Relaxed structures: NiGa with Zn on 3 of 10 Ga sites

The cell and atoms relaxed within their starting symmetry. The learned potential PET-MAD chose the sites of any additives.

The crystal (Ga7Ni10Zn3), relaxed in r2SCAN:
{"group": "P-1", "cell": {"a": 6.408, "b": 6.418, "c": 6.437, "alpha": 89.76, "beta": 66.2, "gamma": 78.39}, "sites": [["Ga", "1c", 0, 0.5, 0], ["Ga", "2i", 0.0077, 0.0952, 0.2024], ["Ga", "2i", 0.4924, 0.6065, 0.2016], ["Ga", "2i", 0.4925, 0.2003, 0.398], ["Ni", "2i", 0.2481, 0.1489, 0.8], ["Ni", "2i", 0.2484, 0.7466, 0.9934], ["Ni", "2i", 0.251, 0.9484, 0.4072], ["Ni", "2i", 0.2528, 0.351, 0.1921], ["Ni", "2i", 0.2567, 0.5538, 0.6045], ["Zn", "1d", 0.5, 0, 0], ["Zn", "2i", 0.0002, 0.3059, 0.597]]}
